Relaxed structures from a DFT study of MeOH adsorbed on θ-TaN(0001), with a full layer of NH in the places of the next N

They can include metastable forms and reference structures, such as a clean host or a free molecule. Learned potentials proposed many of the starting structures, and made any amorphous part.

A slab (CH16N48OTa48), relaxed in r2SCAN+rVV10 with the first 36 atoms held:
114
Lattice="10.1499 0 0 -5.0749 8.79 0 0 0 28" pbc="T T F"
Ta 0 0 5
Ta 5.075 0 5
Ta 2.537 1.465 5
Ta 7.612 1.465 5
Ta 0 2.93 5
Ta 5.075 2.93 5
Ta -2.537 4.395 5
Ta 2.537 4.395 5
Ta 0 5.86 5
Ta 5.075 5.86 5
Ta -2.537 7.325 5
Ta 2.537 7.325 5
N 3.383 0 6.44
N 8.458 0 6.44
N 0.846 1.465 6.44
N 5.921 1.465 6.44
N -1.692 2.93 6.44
N 3.383 2.93 6.44
N 0.846 4.395 6.44
N 5.921 4.395 6.44
N -1.692 5.86 6.44
N 3.383 5.86 6.44
N -4.229 7.325 6.44
N 0.846 7.325 6.44
Ta 0 0 7.88
Ta 5.075 0 7.88
Ta 2.537 1.465 7.88
Ta 7.612 1.465 7.88
Ta 0 2.93 7.88
Ta 5.075 2.93 7.88
Ta -2.537 4.395 7.88
Ta 2.537 4.395 7.88
Ta 0 5.86 7.88
Ta 5.075 5.86 7.88
Ta -2.537 7.325 7.88
Ta 2.537 7.325 7.88
N 3.383 -0.001 9.313
N 8.458 -0.001 9.312
N 0.846 1.464 9.313
N 5.92 1.465 9.313
N -1.692 2.93 9.313
N 3.384 2.929 9.313
N 0.846 4.395 9.312
N 5.92 4.393 9.313
N -1.692 5.859 9.313
N 3.383 5.86 9.312
N -4.229 7.324 9.313
N 0.845 7.325 9.313
Ta 5.073 -0.001 10.771
Ta 2.538 1.463 10.771
Ta 7.611 1.464 10.769
Ta 0 2.929 10.769
Ta 5.074 2.928 10.774
Ta 2.538 4.394 10.769
Ta 7.611 4.393 10.77
Ta -0.001 5.859 10.77
Ta 5.074 5.857 10.77
Ta -2.539 7.323 10.77
Ta 2.536 7.324 10.769
Ta 5.075 8.788 10.77
N 8.459 -0.001 12.173
N 0.847 1.464 12.175
N 5.921 1.464 12.178
N -1.689 2.929 12.173
N 3.383 2.93 12.178
N 0.845 4.395 12.173
N 5.919 4.392 12.179
N -1.693 5.857 12.174
N 3.382 5.862 12.173
N 0.844 7.325 12.175
N 5.919 7.322 12.174
N -1.694 8.787 12.175
Ta 5.069 0.001 13.638
Ta 2.541 1.46 13.638
Ta 7.615 1.467 13.63
Ta 0.005 2.929 13.638
Ta 2.538 4.398 13.63
Ta 7.61 4.388 13.636
Ta -0.003 5.859 13.637
Ta 5.07 5.854 13.636
Ta -2.542 7.317 13.637
Ta 2.534 7.328 13.638
Ta -5.074 8.787 13.637
Ta 5.073 2.926 13.659
N 8.459 0.003 14.869
N 0.847 1.467 14.872
N 5.934 1.453 14.878
N -1.687 2.93 14.867
N 3.366 2.935 14.879
N 0.848 4.397 14.869
N 5.926 4.404 14.882
N -1.692 5.859 14.87
N 3.381 5.864 14.867
N 0.847 7.326 14.872
N 5.92 7.324 14.87
N -1.696 8.782 14.87
H 8.47 0.007 15.881
H 6.069 1.366 15.877
H 0.836 1.469 15.884
H 8.454 2.936 15.879
H 3.224 3.007 15.877
H 0.846 4.408 15.881
H 5.979 4.495 15.889
H -1.688 5.862 15.882
H 3.391 5.859 15.879
H -4.229 7.329 15.882
H 0.855 7.318 15.884
H -1.698 8.779 15.881
H 5.014 2.82 16.53
O 5.042 2.861 17.5
H 4.868 0.781 17.686
H 3.329 1.672 17.708
C 4.386 1.715 18.007
H 4.432 1.768 19.094

A slab (CH16N48OTa48), relaxed in r2SCAN+rVV10 with the first 36 atoms held:
114
Lattice="10.1499 0 0 -5.0749 8.79 0 0 0 28" pbc="T T F"
Ta 0 0 5
Ta 5.075 0 5
Ta 2.537 1.465 5
Ta 7.612 1.465 5
Ta 0 2.93 5
Ta 5.075 2.93 5
Ta -2.537 4.395 5
Ta 2.537 4.395 5
Ta 0 5.86 5
Ta 5.075 5.86 5
Ta -2.537 7.325 5
Ta 2.537 7.325 5
N 3.383 0 6.44
N 8.458 0 6.44
N 0.846 1.465 6.44
N 5.921 1.465 6.44
N -1.692 2.93 6.44
N 3.383 2.93 6.44
N 0.846 4.395 6.44
N 5.921 4.395 6.44
N -1.692 5.86 6.44
N 3.383 5.86 6.44
N -4.229 7.325 6.44
N 0.846 7.325 6.44
Ta 0 0 7.88
Ta 5.075 0 7.88
Ta 2.537 1.465 7.88
Ta 7.612 1.465 7.88
Ta 0 2.93 7.88
Ta 5.075 2.93 7.88
Ta -2.537 4.395 7.88
Ta 2.537 4.395 7.88
Ta 0 5.86 7.88
Ta 5.075 5.86 7.88
Ta -2.537 7.325 7.88
Ta 2.537 7.325 7.88
N 8.457 0 9.313
N 0.845 1.465 9.313
N 5.92 1.464 9.312
N -1.692 2.93 9.313
N 3.382 2.929 9.312
N 0.846 4.394 9.313
N 5.921 4.395 9.313
N -1.692 5.859 9.313
N 3.384 5.859 9.313
N -4.229 7.324 9.313
N 0.846 7.324 9.312
N -1.692 8.789 9.313
Ta 2.536 1.463 10.769
Ta 7.611 1.465 10.77
Ta -0.001 2.929 10.77
Ta 5.074 2.929 10.768
Ta 2.538 4.394 10.77
Ta 7.611 4.395 10.772
Ta 0 5.858 10.769
Ta 5.075 5.859 10.773
Ta -2.539 7.322 10.771
Ta 2.538 7.324 10.77
Ta -0.001 8.788 10.769
Ta 5.074 8.789 10.769
N 8.456 0.001 12.174
N 0.845 1.466 12.174
N 5.919 1.462 12.173
N -1.694 2.932 12.178
N 3.381 2.927 12.173
N 0.848 4.393 12.174
N 5.919 4.393 12.178
N -1.69 5.859 12.176
N 3.386 5.859 12.178
N 0.847 7.324 12.173
N 5.919 7.325 12.177
N -1.694 8.787 12.175
Ta 10.145 0.002 13.631
Ta 2.534 1.46 13.638
Ta 7.608 1.468 13.639
Ta -0.003 2.932 13.638
Ta 5.071 2.924 13.626
Ta -2.539 4.397 13.648
Ta 2.542 4.393 13.639
Ta 0.004 5.856 13.63
Ta 5.078 5.859 13.649
Ta -2.541 7.319 13.64
Ta 2.54 7.324 13.638
Ta -0.003 8.785 13.637
N 3.384 0 14.872
N 8.458 0.004 14.869
N 0.845 1.467 14.869
N 5.918 1.466 14.869
N -1.69 2.929 14.877
N 3.385 2.928 14.869
N 0.849 4.397 14.869
N 5.916 4.386 14.882
N -1.675 5.865 14.873
N 3.382 5.861 14.877
N -4.233 7.342 14.873
N 0.848 7.325 14.868
H 8.467 0.01 15.881
H 0.849 1.467 15.881
H 5.915 1.458 15.881
H -1.676 2.93 15.889
H 3.38 2.922 15.881
H 5.814 4.206 15.871
H 0.849 4.407 15.881
H -1.569 5.891 15.88
H 3.37 5.874 15.889
H 0.845 7.329 15.88
H -4.249 7.437 15.88
H -1.696 8.782 15.884
H 6.74 5.78 16.497
O -3.303 5.991 17.438
H 5.05 5.043 17.936
H 6.508 4.022 18.061
C 6.118 5.041 18.191
H 6.219 5.312 19.242

A slab (CH16N48OTa48), relaxed in r2SCAN+rVV10 with the first 36 atoms held:
114
Lattice="10.1499 0 0 -5.0749 8.79 0 0 0 28" pbc="T T F"
Ta 0 0 5
Ta 5.075 0 5
Ta 2.537 1.465 5
Ta 7.612 1.465 5
Ta 0 2.93 5
Ta 5.075 2.93 5
Ta -2.537 4.395 5
Ta 2.537 4.395 5
Ta 0 5.86 5
Ta 5.075 5.86 5
Ta -2.537 7.325 5
Ta 2.537 7.325 5
N 3.383 0 6.44
N 8.458 0 6.44
N 0.846 1.465 6.44
N 5.921 1.465 6.44
N -1.692 2.93 6.44
N 3.383 2.93 6.44
N 0.846 4.395 6.44
N 5.921 4.395 6.44
N -1.692 5.86 6.44
N 3.383 5.86 6.44
N -4.229 7.325 6.44
N 0.846 7.325 6.44
Ta 0 0 7.88
Ta 5.075 0 7.88
Ta 2.537 1.465 7.88
Ta 7.612 1.465 7.88
Ta 0 2.93 7.88
Ta 5.075 2.93 7.88
Ta -2.537 4.395 7.88
Ta 2.537 4.395 7.88
Ta 0 5.86 7.88
Ta 5.075 5.86 7.88
Ta -2.537 7.325 7.88
Ta 2.537 7.325 7.88
N 3.383 0 9.312
N 0.845 1.464 9.313
N 5.92 1.465 9.313
N 3.382 2.93 9.313
N 8.457 2.929 9.313
N 0.845 4.394 9.313
N 5.921 4.395 9.312
N -1.691 5.86 9.313
N 3.382 5.86 9.313
N -4.229 7.325 9.312
N 0.846 7.324 9.313
N 3.382 8.788 9.314
Ta 2.536 1.464 10.769
Ta 7.611 1.462 10.77
Ta -0.002 2.927 10.769
Ta 5.074 2.93 10.769
Ta -2.538 4.393 10.769
Ta 2.536 4.395 10.771
Ta 0 5.859 10.771
Ta 5.074 5.859 10.769
Ta -2.537 7.324 10.769
Ta 2.536 7.323 10.774
Ta 0 8.789 10.769
Ta 5.073 8.787 10.77
N 3.382 0.001 12.173
N 0.845 1.462 12.174
N 5.919 1.468 12.173
N 3.381 2.931 12.175
N 8.456 2.928 12.174
N 0.844 4.391 12.176
N 5.922 4.395 12.173
N -1.69 5.859 12.175
N 3.384 5.859 12.178
N -4.226 7.325 12.174
N 0.845 7.325 12.178
N 3.381 8.786 12.18
Ta 5.075 0.004 13.628
Ta 2.535 1.465 13.638
Ta 7.608 1.46 13.639
Ta -0.005 2.922 13.632
Ta 5.071 2.934 13.638
Ta -2.536 4.393 13.638
Ta 2.532 4.396 13.641
Ta 0.003 5.855 13.641
Ta 5.078 5.862 13.628
Ta -2.532 7.323 13.638
Ta 5.072 8.784 13.639
Ta 2.535 7.321 13.656
N 3.386 0.003 14.868
N 8.461 0.005 14.878
N 0.846 1.465 14.869
N 5.918 1.469 14.869
N -1.692 2.93 14.869
N 3.384 2.932 14.873
N 0.84 4.384 14.874
N 5.922 4.398 14.868
N -1.691 5.862 14.873
N 3.399 5.852 14.878
N -4.224 7.324 14.869
N 0.831 7.334 14.878
H 3.383 0.014 15.88
H 8.476 0.031 15.889
H 0.852 1.478 15.881
H 5.913 1.483 15.88
H -1.683 2.942 15.881
H 3.379 2.942 15.885
H 0.798 4.311 15.883
H 5.933 4.402 15.88
H 3.548 5.78 15.876
H -1.679 5.863 15.885
H -4.21 7.327 15.88
H 0.693 7.43 15.875
H 1.761 5.988 16.483
O 1.719 5.913 17.45
H 3.425 7.097 17.715
H 1.884 7.983 17.716
C 2.368 7.041 18.006
H 2.313 6.945 19.09

A slab (CH16N48OTa48), relaxed in rev-vdW-DF2 with the first 36 atoms held:
114
Lattice="10.1844 0 0 -5.0922 8.8199 0 0 0 28.0952" pbc="T T F"
Ta 0 0 5.017
Ta 5.092 0 5.017
Ta 2.546 1.47 5.017
Ta 7.638 1.47 5.017
Ta 0 2.94 5.017
Ta 5.092 2.94 5.017
Ta -2.546 4.41 5.017
Ta 2.546 4.41 5.017
Ta 0 5.88 5.017
Ta 5.092 5.88 5.017
Ta -2.546 7.35 5.017
Ta 2.546 7.35 5.017
N 3.394 0 6.462
N 8.487 0 6.462
N 0.849 1.47 6.462
N 5.941 1.47 6.462
N -1.698 2.94 6.462
N 3.395 2.94 6.462
N 0.849 4.41 6.462
N 5.941 4.41 6.462
N -1.698 5.88 6.462
N 3.394 5.88 6.462
N -4.243 7.35 6.462
N 0.849 7.35 6.462
Ta 0 0 7.907
Ta 5.092 0 7.907
Ta 2.546 1.47 7.907
Ta 7.638 1.47 7.907
Ta 0 2.94 7.907
Ta 5.092 2.94 7.907
Ta -2.546 4.41 7.907
Ta 2.546 4.41 7.907
Ta 0 5.88 7.907
Ta 5.092 5.88 7.907
Ta -2.546 7.35 7.907
Ta 2.546 7.35 7.907
N 3.394 -0.001 9.345
N 8.486 0 9.344
N 0.848 1.47 9.345
N 5.941 1.469 9.344
N -1.698 2.941 9.345
N 3.394 2.94 9.344
N 0.849 4.409 9.344
N 5.942 4.41 9.345
N -1.698 5.879 9.345
N 3.395 5.88 9.345
N -4.244 7.35 9.345
N 0.849 7.35 9.344
Ta 10.183 0 10.805
Ta 2.545 1.469 10.806
Ta 7.637 1.47 10.807
Ta -0.001 2.94 10.807
Ta 5.092 2.939 10.805
Ta -2.547 4.41 10.81
Ta 2.547 4.409 10.806
Ta -0.001 5.878 10.805
Ta 5.093 5.879 10.807
Ta -2.547 7.348 10.807
Ta 2.546 7.349 10.806
Ta -0.001 8.818 10.806
N 8.485 0.002 12.214
N 0.848 1.472 12.214
N 5.94 1.467 12.214
N -1.7 2.944 12.22
N 3.394 2.938 12.213
N 0.852 4.409 12.214
N 5.941 4.409 12.219
N -1.696 5.88 12.218
N 3.397 5.88 12.215
N 0.85 7.35 12.213
N -4.245 7.352 12.216
N -1.699 8.818 12.216
Ta 10.181 0.004 13.677
Ta 2.545 1.467 13.682
Ta 7.635 1.472 13.683
Ta -0.002 2.942 13.683
Ta 5.092 2.934 13.673
Ta -2.548 4.412 13.7
Ta 2.551 4.409 13.682
Ta 0.004 5.876 13.672
Ta 5.095 5.881 13.684
Ta -2.55 7.348 13.685
Ta 2.548 7.349 13.682
Ta -0.003 8.814 13.682
N 3.396 0.001 14.923
N 8.488 0.002 14.92
N 0.849 1.472 14.92
N 5.938 1.469 14.919
N -1.694 2.937 14.929
N 3.397 2.94 14.919
N 0.853 4.413 14.919
N 5.926 4.403 14.928
N -1.682 5.89 14.929
N 3.396 5.881 14.923
N 0.85 7.349 14.919
N -4.249 7.362 14.924
H 3.391 0.001 15.945
H 8.495 0.002 15.942
H 0.853 1.47 15.942
H 5.934 1.467 15.941
H -1.68 2.922 15.949
H 3.395 2.94 15.941
H 5.79 4.323 15.937
H 0.866 4.421 15.941
H 3.407 5.889 15.945
H -1.53 5.972 15.935
H -4.286 7.435 15.942
H 0.86 7.356 15.941
H -3.293 5.729 16.586
O -3.355 5.817 17.56
H 7.013 3.74 17.871
H -1.628 4.651 17.88
C -2.7 4.701 18.151
H -2.776 4.819 19.239

A slab (CH16N48OTa48), relaxed in vdW-DF2 with the first 36 atoms held:
114
Lattice="10.427 0 0 -5.2135 9.03 0 0 0 28.7644" pbc="T T F"
Ta 0 0 5.136
Ta 5.214 0 5.136
Ta 2.606 1.505 5.136
Ta 7.82 1.505 5.136
Ta 0 3.01 5.136
Ta 5.214 3.01 5.136
Ta -2.606 4.515 5.136
Ta 2.606 4.515 5.136
Ta 0 6.02 5.136
Ta 5.213 6.02 5.136
Ta -2.606 7.525 5.136
Ta 2.606 7.525 5.136
N 3.475 0 6.616
N 8.689 0 6.616
N 0.869 1.505 6.616
N 6.083 1.505 6.616
N -1.738 3.01 6.616
N 3.475 3.01 6.616
N 0.869 4.515 6.616
N 6.083 4.515 6.616
N -1.738 6.02 6.616
N 3.475 6.02 6.616
N -4.345 7.525 6.616
N 0.869 7.525 6.616
Ta 0 0 8.095
Ta 5.214 0 8.095
Ta 2.606 1.505 8.095
Ta 7.82 1.505 8.095
Ta 0 3.01 8.095
Ta 5.214 3.01 8.095
Ta -2.606 4.515 8.095
Ta 2.606 4.515 8.095
Ta 0 6.02 8.095
Ta 5.213 6.02 8.095
Ta -2.606 7.525 8.095
Ta 2.606 7.525 8.095
N 8.688 0 9.566
N 0.868 1.505 9.566
N 6.082 1.504 9.566
N -1.739 3.01 9.567
N 3.475 3.009 9.566
N 0.869 4.514 9.566
N 6.083 4.515 9.566
N -1.738 6.019 9.567
N 3.476 6.019 9.566
N -4.345 7.525 9.566
N 0.869 7.525 9.566
N -1.738 9.029 9.566
Ta 10.426 0 11.064
Ta 2.606 1.504 11.064
Ta 7.819 1.505 11.065
Ta -0.001 3.01 11.065
Ta 5.213 3.009 11.064
Ta 2.607 4.514 11.064
Ta 7.819 4.514 11.068
Ta -0.001 6.019 11.063
Ta 5.214 6.019 11.066
Ta -2.608 7.523 11.066
Ta 2.607 7.524 11.064
Ta -0.001 9.028 11.064
N 8.688 0.001 12.506
N 0.868 1.506 12.505
N 6.081 1.502 12.505
N -1.74 3.012 12.51
N 3.475 3.008 12.505
N 0.871 4.514 12.505
N 6.082 4.513 12.509
N -1.737 6.019 12.509
N 3.477 6.019 12.507
N -4.346 7.527 12.507
N 0.87 7.524 12.505
N -1.739 9.028 12.507
Ta 10.423 0.003 14.006
Ta 2.605 1.501 14.01
Ta 7.817 1.507 14.011
Ta -0.003 3.012 14.011
Ta 5.213 3.004 14.002
Ta 2.61 4.513 14.01
Ta 7.818 4.516 14.025
Ta 0.003 6.016 14.002
Ta 5.217 6.021 14.013
Ta -2.611 7.521 14.013
Ta 2.608 7.523 14.01
Ta -0.003 9.025 14.01
N 3.476 0 15.261
N 8.689 0.001 15.258
N 0.869 1.507 15.258
N 6.08 1.503 15.258
N -1.736 3.008 15.267
N 3.477 3.01 15.257
N 0.873 4.517 15.258
N 6.07 4.507 15.265
N -1.724 6.028 15.266
N 3.477 6.02 15.261
N -4.35 7.535 15.263
N 0.87 7.524 15.257
H 3.474 0.001 16.278
H 8.695 0 16.275
H 0.873 1.504 16.276
H 6.075 1.502 16.275
H -1.723 2.991 16.283
H 3.477 3.01 16.274
H 5.966 4.443 16.274
H 0.883 4.523 16.275
H 3.483 6.025 16.278
H -1.606 6.088 16.273
H 0.876 7.528 16.274
H -4.385 7.602 16.277
H -3.397 5.903 17.129
O 6.994 5.944 18.1
H 7.228 3.852 18.305
H -1.679 4.784 18.323
C -2.732 4.79 18.626
H -2.789 4.861 19.71
